Relaxed structures: R-3c TeO3(01-12) on I-42d AgInS2(101)

3 cells of TeO3(01-12) on 2 of AgInS2(101), with [2-201] along [11-1]; the film is strained by +3.2% and −4.9% in the plane and −0.8% along its normal. The learned potential PET-MAD placed the film on the substrate, for up to three pairs of terminations. DFT then relaxed up to 6 Å on each side of the interface, with the rest of the substrate held and the rest of the film rigid, and the same atoms of each slab alone.

The interface (20 Ag, 20 In, 108 O, 40 S and 36 Te atoms), relaxed in r2SCAN+rVV10:
224
Lattice="-2.9384 6.3365 0 -8.8153 -6.3365 0 0 0 60.48" pbc="T T F"
S -9.897 1.02 6.941
S -4.02 1.02 6.941
Ag -5.771 -0.435 7.556
Ag -2.833 5.902 7.556
Ag -8.525 -3.975 8.294
Ag -5.586 2.361 8.294
S -7.488 -1.616 8.672
S -4.55 4.72 8.672
In -8.9 0.431 9.08
In -3.024 0.431 9.08
S -7.462 2.314 9.883
S -1.586 2.314 9.883
In -5.876 -2.047 10.528
In -2.938 4.29 10.528
S -10.264 -0.168 11.092
S -4.387 -0.168 11.092
Ag -8.815 -4.565 11.809
Ag -5.877 1.772 11.809
S -7.286 -2.64 12.46
S -4.348 3.696 12.46
Ag -8.815 -0.715 13.111
Ag -2.938 -0.715 13.111
S -7.346 1.238 13.815
S -1.469 1.237 13.815
In -5.877 -3.202 14.413
In -2.938 3.134 14.413
S -10.345 -1.277 15.063
S -4.468 -1.277 15.063
In -8.815 -5.689 15.714
In -5.877 0.647 15.714
S -7.346 -3.792 16.312
S -4.408 2.544 16.312
Ag -8.815 -1.839 17.016
Ag -2.938 -1.839 17.016
S -7.286 0.085 17.667
S -1.409 0.085 17.667
Ag -8.815 2.01 18.318
Ag -2.938 2.01 18.318
S -10.284 -2.374 19.022
S -4.408 -2.374 19.022
In -5.877 -0.477 19.619
In -2.938 5.86 19.619
S -7.406 -4.889 20.27
S -4.468 1.448 20.27
In -8.815 -2.964 20.921
In -5.877 3.373 20.921
S -7.346 -1.067 21.519
S -4.408 5.27 21.519
Ag -8.815 0.886 22.223
Ag -2.938 0.886 22.223
S -7.286 2.811 22.874
S -1.409 2.811 22.874
Ag -5.877 -1.601 23.524
Ag -2.938 4.735 23.524
S -10.284 0.352 24.229
S -4.408 0.352 24.229
In -8.815 -4.088 24.826
In -5.877 2.248 24.826
S -7.406 -2.163 25.477
S -4.468 4.173 25.477
In -8.815 -0.238 26.128
In -2.938 -0.238 26.128
S -1.514 1.725 26.671
S -7.299 1.592 26.759
Ag -5.722 -2.694 27.29
Ag -2.947 3.674 27.511
S -10.382 -0.614 28.033
S -4.12 -0.909 28.174
Ag -8.51 -4.625 28.497
Ag -6.146 0.532 28.814
S -4.539 2.609 29.229
S -7.388 -2.593 29.339
In -2.171 -1.443 29.729
In -9.181 -1.025 30.184
S -1.113 0.614 30.353
S -7.688 0.821 30.802
In -3.2 1.656 31.062
In -5.915 -3.366 31.177
O -4.568 -0.038 31.423
S -4.026 -1.506 31.611
S -1.983 3.905 31.688
O -3.412 4.566 32.159
O -7.439 -3.806 32.46
O -3.576 2.062 33.174
O -1.754 0.379 33.46
O -6.95 2.594 33.455
O -5.947 -1.912 33.634
O -8.623 -1.687 33.552
O -10.855 -0.042 33.558
Te -8.936 0.252 34.081
Te -5.66 1.043 34.148
Te -3.514 5.317 34.102
Te -7.475 -3.017 34.165
Te -4.081 -2.021 34.183
Te -2.038 2.131 34.24
O -5.066 4.208 34.344
O -9.044 -4.117 34.63
O -4.147 -0.233 34.67
O -2.357 3.93 34.75
O -6.371 -4.306 34.935
O -7.1 0.135 34.899
O -4.497 -2.636 35.921
O -7.483 -2.265 35.944
O -9.474 -0.416 35.857
O -0.606 -0.283 35.87
O -2.624 1.551 35.915
O -5.384 1.881 35.863
O -9.72 -3.023 37.133
O -2.828 -0.93 37.128
O -5.566 -0.501 37.094
O -3.641 3.702 37.117
O -7.606 -4.737 37.175
O -7.735 1.247 37.178
Te -9.303 0.227 37.646
Te -7.848 -2.939 37.674
Te -4.408 -1.892 37.691
Te -5.882 1.284 37.661
Te -2.45 2.336 37.697
Te -3.917 5.497 37.675
O -5.981 -2.88 38.199
O -8.075 -1.141 38.207
O -10.878 -0.768 38.199
O -1.219 0.972 38.207
O -4.022 1.344 38.199
O -6.116 3.084 38.207
O -8.319 -3.557 39.439
O -4.208 -1.158 39.441
O -6.36 0.667 39.439
O -9.105 0.954 39.441
O -2.249 3.066 39.441
O -4.402 4.892 39.439
O -8.505 -6.061 40.679
O -6.546 -1.837 40.679
O -9.346 -1.463 40.667
O -2.49 0.649 40.667
O -4.587 2.387 40.679
O -7.387 2.761 40.667
Te -8.113 -2.827 41.2
Te -4.687 -1.773 41.199
Te -1.257 -0.714 41.2
Te -9.584 0.34 41.199
Te -6.154 1.398 41.2
Te -2.728 2.452 41.199
O -6.88 -4.191 41.725
O -9.683 -3.818 41.717
O -2.826 -1.706 41.717
O -4.921 0.033 41.725
O -7.724 0.406 41.717
O -2.962 4.258 41.725
O -5.165 -2.383 42.957
O -7.91 -2.096 42.959
O -10.062 -0.271 42.957
O -1.054 0.016 42.959
O -3.206 1.842 42.957
O -5.951 2.128 42.959
O -8.151 -4.514 44.185
O -10.248 -2.775 44.197
O -3.391 -0.663 44.197
O -6.192 -0.289 44.185
O -8.289 1.449 44.197
O -4.233 3.935 44.185
Te -8.389 -2.711 44.717
Te -4.959 -1.653 44.718
Te -1.532 -0.598 44.717
Te -9.856 0.46 44.718
Te -6.43 1.514 44.717
Te -3 2.572 44.718
O -6.528 -2.644 45.235
O -8.623 -0.905 45.243
O -11.426 -0.532 45.235
O -1.766 1.208 45.243
O -4.569 1.581 45.235
O -6.664 3.32 45.243
O -8.867 -3.321 46.476
O -2.01 -1.209 46.476
O -4.755 -0.922 46.477
O -6.908 0.903 46.476
O -9.653 1.19 46.477
O -2.796 3.302 46.477
O -4.996 -3.34 47.703
O -7.093 -1.601 47.715
O -9.894 -1.227 47.703
O -0.237 0.511 47.715
O -3.037 0.885 47.703
O -5.134 2.623 47.715
Te -8.659 -2.598 48.208
Te -1.803 -0.486 48.208
Te -6.701 1.626 48.208
Te -5.23 -1.54 48.292
Te -10.128 0.572 48.292
Te -3.271 2.684 48.292
O -3.354 -1.471 48.796
O -8.252 0.641 48.796
O -1.395 2.753 48.796
O -7.476 -3.962 48.852
O -5.517 0.263 48.852
O -3.558 4.487 48.852
O -8.484 -1.783 49.948
O -1.628 0.329 49.948
O -6.525 2.441 49.948
O -5.673 -2.128 50.12
O -10.571 -0.016 50.12
O -3.715 2.096 50.12
O -8.798 -4.306 51.317
O -3.943 -0.52 51.265
O -6.839 -0.082 51.317
O -8.841 1.592 51.265
O -1.984 3.704 51.265
O -4.88 4.143 51.317
Te -8.937 -2.451 51.629
Te -2.08 -0.339 51.629
Te -6.978 1.773 51.629
Te -5.541 -1.424 51.985
Te -10.438 0.688 51.985
Te -3.582 2.8 51.985
O -7.172 -2.5 52.359
O -5.213 1.725 52.359
O -3.254 5.949 52.359
O -4.404 -2.96 52.565
O -9.301 -0.847 52.565
O -2.445 1.265 52.565
O -7.363 -5.015 53.662
O -5.404 -0.791 53.662
O -3.445 3.433 53.662

The strained slab of R-3c TeO3(01-12) alone (108 O and 36 Te atoms), relaxed in r2SCAN+rVV10:
144
Lattice="-2.9384 6.3365 0 -8.8153 -6.3365 0 0 0 34.56" pbc="T T F"
O -7.647 -3.685 6.614
O -5.688 0.539 6.614
O -3.729 4.763 6.614
O -8.656 -1.49 7.724
O -1.799 0.622 7.724
O -6.697 2.734 7.723
O -5.887 -1.966 7.929
O -10.784 0.147 7.929
O -3.928 2.259 7.929
Te -7.521 -3.039 8.26
Te -5.562 1.185 8.26
Te -3.603 5.409 8.261
Te -4.125 -1.996 8.62
Te -9.023 0.117 8.621
Te -2.166 2.229 8.621
O -6.241 -4.383 8.958
O -9.135 -3.919 8.979
O -4.283 -0.159 8.958
O -7.176 0.306 8.98
O -2.323 4.066 8.958
O -5.217 4.53 8.979
O -7.406 -2.344 10.139
O -0.549 -0.232 10.139
O -5.447 1.88 10.139
O -4.567 -2.651 10.303
O -9.464 -0.539 10.303
O -2.608 1.573 10.303
O -7.536 -4.72 11.419
O -5.577 -0.496 11.419
O -3.618 3.728 11.419
O -9.706 -2.997 11.473
O -2.85 -0.884 11.473
O -7.747 1.228 11.473
Te -7.832 -2.919 11.943
Te -5.873 1.305 11.943
Te -3.914 5.53 11.943
Te -4.403 -1.865 12.036
Te -9.3 0.247 12.036
Te -2.444 2.359 12.036
O -5.973 -2.859 12.52
O -8.068 -1.12 12.527
O -10.871 -0.747 12.52
O -1.211 0.993 12.527
O -4.014 1.365 12.52
O -6.109 3.105 12.527
O -8.312 -3.536 13.76
O -4.201 -1.137 13.762
O -6.353 0.688 13.76
O -9.098 0.975 13.762
O -2.242 3.087 13.762
O -4.394 4.913 13.76
O -8.497 -6.04 15
O -6.538 -1.816 15
O -9.339 -1.442 14.987
O -2.482 0.67 14.987
O -4.58 2.408 15
O -7.38 2.782 14.987
Te -8.106 -2.806 15.521
Te -4.679 -1.752 15.52
Te -1.249 -0.693 15.521
Te -9.577 0.361 15.52
Te -6.147 1.419 15.521
Te -2.72 2.473 15.52
O -6.872 -4.17 16.046
O -9.675 -3.797 16.038
O -2.819 -1.685 16.038
O -4.913 0.054 16.046
O -7.716 0.427 16.038
O -2.954 4.279 16.046
O -5.157 -2.362 17.278
O -7.902 -2.075 17.28
O -10.055 -0.25 17.278
O -1.046 0.037 17.28
O -3.198 1.863 17.278
O -5.944 2.149 17.28
O -8.143 -4.493 18.505
O -10.24 -2.754 18.518
O -3.384 -0.642 18.518
O -6.184 -0.268 18.505
O -8.281 1.47 18.518
O -4.225 3.956 18.505
Te -8.381 -2.69 19.038
Te -4.951 -1.632 19.039
Te -1.525 -0.577 19.038
Te -9.848 0.481 19.039
Te -6.422 1.535 19.038
Te -2.992 2.593 19.039
O -6.521 -2.623 19.556
O -8.615 -0.884 19.564
O -11.418 -0.511 19.556
O -1.759 1.229 19.564
O -4.562 1.602 19.556
O -6.656 3.341 19.564
O -8.859 -3.3 20.796
O -2.003 -1.188 20.796
O -4.748 -0.901 20.798
O -6.9 0.924 20.796
O -9.645 1.211 20.798
O -2.789 3.323 20.798
O -9.045 -5.804 22.036
O -4.989 -3.318 22.023
O -7.086 -1.58 22.036
O -9.886 -1.206 22.023
O -3.03 0.906 22.023
O -5.127 2.644 22.036
Te -8.652 -2.577 22.529
Te -1.796 -0.465 22.529
Te -6.693 1.647 22.529
Te -5.223 -1.519 22.612
Te -10.12 0.593 22.612
Te -3.264 2.705 22.612
O -3.347 -1.45 23.117
O -8.244 0.662 23.117
O -1.388 2.774 23.117
O -7.468 -3.941 23.173
O -5.509 0.284 23.173
O -3.55 4.508 23.173
O -8.477 -1.762 24.268
O -1.62 0.35 24.268
O -6.518 2.462 24.268
O -5.666 -2.107 24.441
O -10.563 0.005 24.441
O -3.707 2.117 24.441
O -8.791 -4.285 25.638
O -3.936 -0.499 25.585
O -6.832 -0.061 25.638
O -8.833 1.613 25.585
O -1.977 3.725 25.585
O -4.873 4.164 25.638
Te -8.929 -2.43 25.95
Te -2.073 -0.318 25.95
Te -6.97 1.794 25.95
Te -5.533 -1.403 26.305
Te -10.431 0.709 26.305
Te -3.574 2.821 26.305
O -7.165 -2.479 26.679
O -5.206 1.746 26.679
O -3.247 5.97 26.679
O -4.396 -2.939 26.885
O -9.294 -0.826 26.885
O -2.438 1.286 26.885
O -7.356 -4.994 27.983
O -5.397 -0.77 27.983
O -3.438 3.454 27.983

The interface (20 Ag, 20 In, 108 O, 40 S and 36 Te atoms), relaxed in r2SCAN+rVV10:
224
Lattice="-2.9384 6.3365 0 -8.8153 -6.3365 0 0 0 60.48" pbc="T T F"
S -7.472 -1.497 6.667
S -4.534 4.84 6.667
S -7.342 2.443 7.573
S -1.465 2.443 7.573
In -8.438 0.31 7.87
In -2.561 0.31 7.87
In -5.867 -2.103 8.386
In -2.928 4.234 8.386
S -10.443 -0.097 9.18
S -4.566 -0.097 9.18
Ag -9.017 -4.383 9.69
Ag -6.078 1.953 9.69
S -7.253 -2.657 10.401
S -4.314 3.679 10.401
Ag -8.795 -0.746 11.02
Ag -2.919 -0.746 11.02
S -7.346 1.238 11.772
S -1.469 1.237 11.772
In -5.877 -3.202 12.37
In -2.938 3.134 12.37
S -10.345 -1.277 13.021
S -4.468 -1.277 13.021
In -8.815 -5.689 13.671
In -5.877 0.647 13.671
S -7.346 -3.792 14.269
S -4.408 2.544 14.269
Ag -8.815 -1.839 14.973
Ag -2.938 -1.839 14.973
S -7.286 0.085 15.624
S -1.409 0.085 15.624
Ag -8.815 2.01 16.275
Ag -2.938 2.01 16.275
S -10.284 -2.374 16.979
S -4.408 -2.374 16.979
In -5.877 -0.477 17.576
In -2.938 5.86 17.576
S -7.406 -4.889 18.227
S -4.468 1.448 18.227
In -8.815 -2.964 18.878
In -5.877 3.373 18.878
S -7.346 -1.067 19.476
S -4.408 5.27 19.476
Ag -8.815 0.886 20.18
Ag -2.938 0.886 20.18
S -7.286 2.811 20.831
S -1.409 2.811 20.831
Ag -5.877 -1.601 21.482
Ag -2.938 4.735 21.482
S -10.284 0.352 22.186
S -4.408 0.352 22.186
In -8.815 -4.088 22.783
In -5.877 2.248 22.783
S -7.406 -2.163 23.434
S -4.468 4.173 23.434
In -8.815 -0.238 24.085
In -2.938 -0.238 24.085
S -7.346 1.658 24.683
S -1.469 1.659 24.683
Ag -5.877 -2.725 25.387
Ag -2.938 3.611 25.387
S -10.224 -0.801 26.037
S -4.348 -0.801 26.037
Ag -9.028 -5.38 26.803
Ag -6.07 0.951 26.791
S -7.374 -3.483 27.317
S -4.484 2.942 27.307
In -8.662 -1.452 27.866
In -3.056 -1.577 27.967
S -1.788 0.423 28.705
S -7.346 0.409 28.942
In -5.988 -4.044 29.317
In -3.081 2.48 29.272
S -10.237 -2.065 29.648
S -4.751 -1.969 29.663
Ag -2.893 6.169 30.173
Ag -6.184 -0.059 31.1
S -7.52 -4.69 31.212
Ag -3.106 -2.148 31.54
S -4.128 2.662 31.518
Ag -9.136 -2.805 31.658
O -2.82 3.327 32.295
O -9.55 1.109 32.449
O -4.749 -0.889 32.526
O -3.989 5.473 33.525
O -7.875 -3.019 33.642
O -10.086 -1.407 33.552
O -3.081 0.832 33.638
O -5.218 -3.392 33.691
O -5.947 1.141 33.676
Te -8.038 -1.05 34.215
Te -6.229 3.093 34.202
Te -2.761 4.045 34.234
Te -6.716 -4.329 34.3
Te -4.746 -0.196 34.276
Te -1.382 0.785 34.433
O -8.313 -5.455 34.6
O -1.459 2.643 34.657
O -4.224 3.044 34.752
O -6.235 -1.181 34.949
O -3.5 -1.421 34.964
O -8.578 0.666 34.992
O -8.628 -1.718 35.962
O -4.619 0.656 36.035
O -6.654 2.483 36.001
O -2.634 4.817 35.998
O -6.694 -3.583 36.052
O -1.8 0.225 36.129
O -2.78 2.441 37.213
O -8.898 -4.316 37.255
O -4.791 -1.781 37.275
O -6.931 -0.03 37.29
O -9.718 0.325 37.29
O -4.941 4.151 37.269
Te -7.027 -4.217 37.814
Te -8.483 -1.047 37.772
Te -5.066 0.016 37.785
Te -6.526 3.173 37.788
Te -3.097 4.23 37.792
Te -1.635 1.062 37.858
O -7.257 -2.412 38.338
O -10.06 -2.039 38.33
O -3.204 0.073 38.33
O -5.298 1.813 38.338
O -8.101 2.186 38.33
O -3.339 6.037 38.338
O -7.501 -4.828 39.57
O -3.39 -2.429 39.572
O -5.542 -0.604 39.57
O -8.287 -0.317 39.572
O -1.431 1.795 39.572
O -3.583 3.621 39.57
O -5.728 -3.108 40.81
O -8.528 -2.734 40.798
O -10.625 -0.996 40.81
O -1.672 -0.622 40.798
O -3.769 1.117 40.81
O -6.569 1.49 40.798
Te -7.295 -4.098 41.331
Te -8.766 -0.931 41.33
Te -5.336 0.127 41.331
Te -1.91 1.181 41.33
Te -6.807 3.293 41.33
Te -3.377 4.351 41.331
O -8.864 -5.089 41.848
O -6.905 -0.865 41.848
O -4.946 3.36 41.848
O -4.102 -1.238 41.856
O -9 0.875 41.856
O -2.143 2.987 41.856
O -7.092 -3.367 43.09
O -9.244 -1.542 43.088
O -2.388 0.571 43.088
O -5.133 0.857 43.09
O -7.285 2.683 43.088
O -3.174 5.081 43.09
O -9.429 -4.046 44.328
O -5.373 -1.56 44.316
O -7.471 0.178 44.328
O -10.271 0.552 44.316
O -3.414 2.664 44.316
O -5.512 4.403 44.328
Te -7.57 -3.982 44.848
Te -4.14 -2.924 44.849
Te -9.038 -0.811 44.849
Te -5.611 0.243 44.848
Te -2.181 1.301 44.849
Te -3.652 4.467 44.848
O -5.71 -3.915 45.366
O -7.804 -2.176 45.374
O -10.607 -1.803 45.366
O -0.948 -0.063 45.374
O -3.751 0.31 45.366
O -5.845 2.049 45.374
O -8.048 -4.592 46.606
O -3.937 -2.193 46.608
O -6.089 -0.368 46.606
O -8.835 -0.081 46.608
O -1.978 2.031 46.608
O -4.131 3.857 46.606
O -6.275 -2.872 47.846
O -9.075 -2.498 47.834
O -11.172 -0.76 47.846
O -2.219 -0.386 47.834
O -4.316 1.352 47.846
O -7.116 1.726 47.834
Te -7.841 -3.869 48.339
Te -5.882 0.355 48.339
Te -3.923 4.58 48.339
Te -4.412 -2.811 48.422
Te -9.309 -0.699 48.422
Te -2.453 1.413 48.422
O -9.392 -4.854 48.927
O -7.433 -0.63 48.927
O -5.474 3.594 48.927
O -4.699 -1.008 48.983
O -9.596 1.104 48.983
O -2.74 3.216 48.983
O -7.666 -3.054 50.079
O -5.707 1.17 50.079
O -3.748 5.394 50.079
O -4.855 -3.399 50.251
O -9.753 -1.287 50.251
O -2.896 0.825 50.251
O -7.98 -5.577 51.448
O -3.125 -1.791 51.396
O -6.021 -1.353 51.448
O -8.022 0.321 51.396
O -1.166 2.433 51.396
O -4.062 2.872 51.448
Te -8.118 -3.722 51.76
Te -6.159 0.502 51.76
Te -4.2 4.726 51.76
Te -4.723 -2.695 52.116
Te -9.62 -0.583 52.116
Te -2.764 1.529 52.116
O -6.354 -3.771 52.489
O -4.395 0.454 52.489
O -2.436 4.678 52.489
O -8.483 -2.118 52.695
O -1.627 -0.006 52.695
O -6.524 2.106 52.695
O -4.586 -2.062 53.793
O -9.483 0.05 53.793
O -2.627 2.162 53.793
